Relaxed surfaces of NiV3O6 (R3)

Miller indices refer to the conventional cell with roughly a = 5.0 Å, c = 13.8 Å. A slab's termination, or an adsorbate's site, needn't be the most stable one. Unless it was free, the lattice is the bulk crystal's, which may come from another functional.

A (01-12) slab (3 Ni, 18 O and 9 V atoms, net moment 9 μB), relaxed in r2SCAN with the first 10 atoms held:
30
Lattice="4.9234 0 0 0 5.4384 0 0 0 24.1571" pbc="T T F"
O 3.268 1.404 10.915
O 4.115 4.128 11.006
V 0 2.302 11.386
V 2.462 5.013 11.382
O 1.511 3.491 12.044
O 0.886 0.708 12.051
Ni 2.462 1.935 12.829
V 0 4.627 12.812
O 4.22 2.76 13.238
O 3.231 5.416 13.242
O 0.924 3.547 7.307
O 1.611 0.867 7.374
V 2.284 4.566 7.811
V 0.095 1.871 7.862
O 3.952 0.289 8.284
O 3.398 2.967 8.3
V 2.501 1.424 9.134
Ni 4.873 4.196 9.176
O 0.784 2.214 9.607
O 1.735 4.985 9.593
O 1.656 1.844 14.607
O 0.798 4.577 14.557
V 4.899 2.755 15.02
V 2.501 5.41 15.069
O 3.355 3.871 15.748
O 3.977 1.271 15.807
V 2.23 2.295 16.345
Ni 0.052 5.094 16.38
O 1.75 0.559 16.772
O 0.841 3.248 16.822

A (10-14) slab (4 Ni, 24 O and 12 V atoms, net moment 12 μB), relaxed in r2SCAN with the first 18 atoms held:
40
Lattice="4.9234 0 0 0 7.3359 0 0 0 25.2744" pbc="T T F"
O 4.22 6.907 10.795
O 0.769 3.235 10.858
V 0 1.337 11.008
V 0 5.011 11.001
V 2.462 2.703 11.582
Ni 2.462 6.391 11.558
O 1.653 0.847 11.835
O 3.268 4.423 11.828
O 3.973 1.79 12.605
O 0.886 5.456 12.669
O 1.759 2.875 13.49
O 3.231 6.539 13.553
V 2.462 0.979 13.696
V 2.462 4.641 13.703
Ni 0 2.359 14.252
V 0 6.007 14.277
O 0.807 0.392 14.522
O 4.115 4.151 14.53
O 0.909 6.167 7.341
O 1.851 3.452 8.064
O 3.253 7.259 8.123
V 2.377 5.236 8.31
V 2.436 1.594 8.473
V 0.018 6.635 8.695
Ni 0.115 3.085 8.957
O 4.115 4.869 9.049
O 0.725 1.117 9.07
O 3.402 2.204 9.942
O 1.466 5.789 9.896
O 3.413 1.466 15.341
O 1.486 5.082 15.294
O 4.293 6.165 16.235
O 0.877 2.566 16.416
V 4.799 4.221 16.353
V 0.095 0.613 16.512
Ni 2.458 5.685 16.819
V 2.585 1.934 16.93
O 1.708 0.114 17.122
O 3.258 3.79 17.204
O 4.002 1.165 17.825

A (0001) slab (3 Ni, 18 O and 9 V atoms, net moment 9 μB), relaxed in r2SCAN with the first 10 atoms held:
30
Lattice="4.9234 0 0 -2.4617 4.2638 0 0 0 28.0281" pbc="T T F"
Ni 0 2.843 11.916
O 1.511 0.061 12.834
O 4.115 1.279 12.834
O 1.759 2.925 12.834
V 2.462 1.421 13.785
V 0 0 14.203
O 3.231 0.046 15.1
O 0.886 1.443 15.1
O 3.268 2.775 15.1
V 0 2.843 16.112
Ni 0 0 7.734
O 1.743 0.018 8.299
O 4.036 1.5 8.299
O 1.606 2.745 8.299
V 0 2.843 9.176
V 2.462 1.421 9.448
O 0.776 1.464 10.485
O -1.582 2.86 10.485
O 0.805 4.204 10.485
V 0 0 11.447
Ni 2.462 1.421 16.546
O -0.708 1.491 17.495
O 1.525 2.905 17.495
O -0.816 4.132 17.495
V 0 0 18.498
V 0 2.843 18.766
O 0.777 1.382 19.794
O -1.653 2.9 19.794
O 0.876 4.246 19.794
V 2.462 1.421 20.319

A (10-17) slab (6 Ni, 36 O and 18 V atoms, net moment 18 μB), relaxed in r2SCAN with the first 24 atoms held:
60
Lattice="4.9234 0 0 -2.4617 10.9761 0 0 0 26.2035" pbc="T T F"
O 1.653 0.621 11.205
V 2.462 8.318 11.175
Ni 0 9.792 11.376
O 3.231 6.561 11.472
O 3.973 1.725 11.719
V 2.462 4.758 12.084
O 0.807 7.952 12.12
O 1.759 2.994 12.311
V 0 6.223 12.305
O -1.576 9.159 12.683
V 2.462 1.206 12.976
O -0.808 4.486 13.006
Ni 0 2.681 13.177
O 0.769 10.426 13.273
O 1.511 5.59 13.52
O 0.807 0.84 13.921
V 0 8.623 13.885
O -0.703 6.859 14.112
V 2.462 10.088 14.106
O 3.347 2.048 14.484
V 0 5.071 14.777
O 1.653 8.351 14.807
Ni 2.462 6.546 14.978
O 0.769 3.314 15.074
O -1.476 8.451 7.314
O 0.872 9.581 7.787
V 2.525 0.167 8.045
O 0.797 0.088 8.494
V -0.041 7.805 8.501
V 2.598 9.219 8.572
O -0.637 6.048 8.671
O 3.301 1.396 9.063
O 1.691 7.641 9.318
O 0.77 2.752 9.625
V -0.042 4.43 9.551
Ni 2.565 5.919 9.663
O -0.935 8.748 9.915
V -0.003 0.914 10.209
O 3.191 4.087 10.26
V 2.394 2.31 10.528
O 1.77 10.071 10.451
O 0.931 5.337 10.836
O -0.983 9.45 15.315
V 0.085 1.55 15.701
O 3.265 4.779 15.759
O 1.804 10.739 15.936
V 2.464 2.904 16.053
O 0.917 6.022 16.237
O 1.65 1.151 16.522
V 2.326 8.914 16.538
Ni -0.013 10.402 16.652
O 4.066 2.393 17.043
O -1.617 7.35 16.993
O 0.779 8.726 17.497
O 1.777 3.778 17.646
V 2.513 5.484 17.576
V 0.103 6.899 17.642
Ni 0.002 3.588 18.14
O -0.798 5.258 18.336
O 1.52 6.339 18.717

A (11-20) slab (5 Ni, 30 O and 15 V atoms, net moment 15 μB), relaxed in r2SCAN with the first 16 atoms held:
50
Lattice="5.4384 0 0 0.9811 7.27 0 0 0 26.2429" pbc="T T F"
O 3.633 0.639 11.499
O 2.206 2.966 11.461
O 6.146 5.41 11.578
O 3.491 5.404 12.203
O 0.918 0.73 12.345
O 4.988 2.962 12.451
V 4.53 1.11 13.154
V 1.417 2.536 13.154
V 5.013 4.741 13.154
Ni 1.935 6.188 13.154
O 5.416 6.601 13.923
O 2.936 1.775 14.04
O 1.404 4.274 13.96
O 0.282 1.769 14.665
O 4.128 4.365 14.807
O 2.76 6.597 14.912
O 0.704 0.768 7.42
O 3.504 5.451 7.361
O 5.033 3.067 7.546
V 4.761 4.728 8.169
Ni 1.927 6.219 8.225
V 1.332 2.519 8.268
V 4.628 1.09 8.379
O 1.424 4.333 8.928
O 2.936 1.751 8.955
O 5.42 6.544 8.956
O 0.285 1.812 9.775
O 4.107 4.38 9.887
O 2.746 6.598 9.995
V 1.845 1.077 10.745
Ni 4.151 2.564 10.716
V 2.254 4.745 10.657
V 4.607 6.159 10.724
V 1.783 1.125 15.623
V 2.312 4.751 15.584
V 4.606 6.164 15.572
Ni 4.207 2.571 15.67
O 3.646 0.676 16.393
O 2.218 2.973 16.377
O 6.149 5.434 16.489
O 3.501 5.421 17.154
O 0.934 0.808 17.372
O 5.017 2.924 17.555
V 5.112 4.818 18.02
Ni 1.891 6.182 17.988
V 4.377 1.036 18.055
V 1.584 2.62 18.091
O 1.347 4.242 18.822
O 5.542 6.688 18.774
O 2.965 1.808 18.872
